Relaxed structures from a DFT study of Al(CH3)Br adsorbed on Al-terminated Al3Ti(110)

They can include metastable forms and reference structures, such as a clean host or a free molecule. Learned potentials proposed many of the starting structures, and made any amorphous part.

A slab (Al67BrCH3Ti18), relaxed in rev-vdW-DF2 with the first 48 atoms held:
90
Lattice="10.842 0 0 -2.7105 12.9145 0 0 0 25" pbc="T T F"
Al 1.355 2.152 6
Al 4.066 2.152 6
Al 6.776 2.152 6
Al 9.487 2.152 6
Al -1.355 6.457 6
Al 1.355 6.457 6
Al 4.066 6.457 6
Al 6.776 6.457 6
Al -1.355 10.762 6
Al 1.355 10.762 6
Al 4.066 10.762 6
Al 6.776 10.762 6
Al 0 0 7.355
Ti 2.711 0 7.355
Al 5.421 0 7.355
Ti 8.132 0 7.355
Ti 0 4.305 7.355
Al 2.71 4.305 7.355
Ti 5.421 4.305 7.355
Al 8.132 4.305 7.355
Al 0 8.61 7.355
Ti 2.711 8.61 7.355
Al 5.421 8.61 7.355
Ti 8.131 8.61 7.355
Al 1.355 2.152 8.71
Al 4.066 2.152 8.71
Al 6.776 2.152 8.71
Al 9.487 2.152 8.71
Al -1.355 6.457 8.71
Al 1.355 6.457 8.71
Al 4.066 6.457 8.71
Al 6.776 6.457 8.71
Al -1.355 10.762 8.71
Al 1.355 10.762 8.71
Al 4.066 10.762 8.71
Al 6.776 10.762 8.71
Ti 0 0 10.066
Al 2.711 0 10.066
Ti 5.421 0 10.066
Al 8.132 0 10.066
Al 0 4.305 10.066
Ti 2.71 4.305 10.066
Al 5.421 4.305 10.066
Ti 8.132 4.305 10.066
Ti 0 8.61 10.066
Al 2.711 8.61 10.066
Ti 5.421 8.61 10.066
Al 8.131 8.61 10.066
Al 4.068 2.149 11.408
Al 1.357 2.152 11.409
Al 6.776 2.154 11.406
Al 9.488 2.154 11.41
Al 1.355 6.457 11.38
Al 4.066 6.456 11.408
Al 6.773 6.462 11.395
Al 9.482 6.458 11.415
Al -1.36 10.758 11.419
Al 1.348 10.76 11.411
Al 4.062 10.763 11.407
Al 6.776 10.768 11.378
Ti 8.124 0.009 12.782
Ti 0.011 4.311 12.776
Ti 5.423 4.302 12.777
Ti 2.706 8.608 12.781
Ti 8.113 8.601 12.802
Ti -0.005 12.906 12.793
Al 0 8.574 12.927
Al 5.394 8.62 12.926
Al 5.413 0.001 12.968
Al 10.84 0.001 12.975
Al 2.72 4.287 12.958
Al 8.145 4.327 12.982
Al 1.392 6.443 14.018
Al 6.728 6.422 14.015
Al 6.723 10.81 13.996
Al 1.348 2.156 14.064
Al 4.064 2.151 14.065
Al 6.779 2.155 14.057
Al 9.492 2.165 14.064
Al 4.061 6.459 14.064
Al -1.352 10.745 14.065
Al 1.345 10.748 14.065
Al 4.041 10.761 14.06
Al -1.305 6.431 14.157
Al 7.905 8.55 15.473
Br -1.255 6.964 16.642
H 5.999 9.655 16.873
C 6.92 9.096 17.097
H 6.648 8.209 17.69
H 7.558 9.735 17.73

A slab (Al67BrCH3Ti18), relaxed in rev-vdW-DF2 with the first 48 atoms held:
90
Lattice="10.842 0 0 -2.7105 12.9145 0 0 0 25" pbc="T T F"
Al 1.355 2.152 6
Al 4.066 2.152 6
Al 6.776 2.152 6
Al 9.487 2.152 6
Al -1.355 6.457 6
Al 1.355 6.457 6
Al 4.066 6.457 6
Al 6.776 6.457 6
Al -1.355 10.762 6
Al 1.355 10.762 6
Al 4.066 10.762 6
Al 6.776 10.762 6
Al 0 0 7.355
Ti 2.711 0 7.355
Al 5.421 0 7.355
Ti 8.132 0 7.355
Ti 0 4.305 7.355
Al 2.71 4.305 7.355
Ti 5.421 4.305 7.355
Al 8.132 4.305 7.355
Al 0 8.61 7.355
Ti 2.711 8.61 7.355
Al 5.421 8.61 7.355
Ti 8.131 8.61 7.355
Al 1.355 2.152 8.71
Al 4.066 2.152 8.71
Al 6.776 2.152 8.71
Al 9.487 2.152 8.71
Al -1.355 6.457 8.71
Al 1.355 6.457 8.71
Al 4.066 6.457 8.71
Al 6.776 6.457 8.71
Al -1.355 10.762 8.71
Al 1.355 10.762 8.71
Al 4.066 10.762 8.71
Al 6.776 10.762 8.71
Ti 0 0 10.066
Al 2.711 0 10.066
Ti 5.421 0 10.066
Al 8.132 0 10.066
Al 0 4.305 10.066
Ti 2.71 4.305 10.066
Al 5.421 4.305 10.066
Ti 8.132 4.305 10.066
Ti 0 8.61 10.066
Al 2.711 8.61 10.066
Ti 5.421 8.61 10.066
Al 8.131 8.61 10.066
Al 4.061 2.149 11.419
Al 1.355 2.158 11.379
Al 6.769 2.151 11.41
Al 9.483 2.153 11.406
Al -1.356 6.458 11.406
Al 1.357 6.459 11.41
Al 4.067 6.457 11.409
Al 6.778 6.453 11.408
Al -1.359 10.767 11.395
Al 1.35 10.763 11.416
Al 4.066 10.762 11.38
Al 6.776 10.76 11.408
Ti -0.008 4.313 12.782
Ti 5.416 4.296 12.793
Ti 2.722 8.616 12.776
Ti 8.133 8.607 12.777
Ti -0.02 12.906 12.803
Ti 5.416 12.912 12.781
Al 10.815 0.011 12.925
Al 2.71 12.879 12.928
Al 2.708 4.305 12.976
Al 8.123 4.306 12.968
Al 0.014 8.632 12.981
Al 5.43 8.591 12.958
Al 1.302 2.199 13.997
Al -1.404 10.727 14.015
Al 4.103 10.747 14.018
Al 4.068 2.134 14.065
Al 6.766 2.138 14.065
Al 9.462 2.151 14.059
Al -1.353 6.46 14.057
Al 1.361 6.47 14.064
Al 4.058 6.461 14.064
Al 6.774 6.456 14.065
Al 6.772 10.764 14.063
Al 1.406 10.736 14.158
Al -0.226 12.849 15.476
Br 1.456 11.271 16.645
H 0.552 1.012 16.858
C 1.489 0.482 17.092
H 2.108 1.152 17.711
H -1.47 12.516 17.704

A slab (Al67BrCH3Ti18), relaxed in rev-vdW-DF2 with the first 48 atoms held:
90
Lattice="10.842 0 0 -2.7105 12.9145 0 0 0 25" pbc="T T F"
Al 1.355 2.152 6
Al 4.066 2.152 6
Al 6.776 2.152 6
Al 9.487 2.152 6
Al -1.355 6.457 6
Al 1.355 6.457 6
Al 4.066 6.457 6
Al 6.776 6.457 6
Al -1.355 10.762 6
Al 1.355 10.762 6
Al 4.066 10.762 6
Al 6.776 10.762 6
Al 0 0 7.355
Ti 2.711 0 7.355
Al 5.421 0 7.355
Ti 8.132 0 7.355
Ti 0 4.305 7.355
Al 2.71 4.305 7.355
Ti 5.421 4.305 7.355
Al 8.132 4.305 7.355
Al 0 8.61 7.355
Ti 2.711 8.61 7.355
Al 5.421 8.61 7.355
Ti 8.131 8.61 7.355
Al 1.355 2.152 8.71
Al 4.066 2.152 8.71
Al 6.776 2.152 8.71
Al 9.487 2.152 8.71
Al -1.355 6.457 8.71
Al 1.355 6.457 8.71
Al 4.066 6.457 8.71
Al 6.776 6.457 8.71
Al -1.355 10.762 8.71
Al 1.355 10.762 8.71
Al 4.066 10.762 8.71
Al 6.776 10.762 8.71
Ti 0 0 10.066
Al 2.711 0 10.066
Ti 5.421 0 10.066
Al 8.132 0 10.066
Al 0 4.305 10.066
Ti 2.71 4.305 10.066
Al 5.421 4.305 10.066
Ti 8.132 4.305 10.066
Ti 0 8.61 10.066
Al 2.711 8.61 10.066
Ti 5.421 8.61 10.066
Al 8.131 8.61 10.066
Al 1.355 2.151 11.408
Al 4.062 2.158 11.394
Al 6.771 2.153 11.416
Al 9.486 2.153 11.38
Al 1.352 6.458 11.406
Al 4.066 6.463 11.379
Al 6.771 6.454 11.419
Al 9.479 6.455 11.41
Al -1.353 10.758 11.408
Al 1.355 10.763 11.406
Al 4.067 10.764 11.41
Al 6.778 10.762 11.409
Ti 8.143 0.006 12.776
Ti -0.005 4.303 12.781
Ti 5.401 4.296 12.802
Ti 2.703 8.618 12.782
Ti 8.126 8.601 12.793
Ti 0.001 12.911 12.777
Al 2.683 4.315 12.925
Al 8.131 4.269 12.928
Al 5.434 0.022 12.982
Al -0.009 8.611 12.968
Al 5.418 8.61 12.976
Al -2.701 12.896 12.958
Al 4.017 2.117 14.014
Al 9.524 2.138 14.018
Al 4.012 6.503 13.997
Al 1.35 2.154 14.063
Al 6.778 6.439 14.065
Al 9.476 6.443 14.065
Al 1.33 6.456 14.059
Al -1.357 10.76 14.065
Al 1.358 10.765 14.057
Al 4.071 10.775 14.064
Al 6.769 10.766 14.064
Al 6.826 2.126 14.158
Al 5.192 4.238 15.475
Br 6.875 2.662 16.646
H 3.26 5.319 16.856
C 4.192 4.781 17.091
H 3.933 3.896 17.692
H 4.812 5.44 17.72
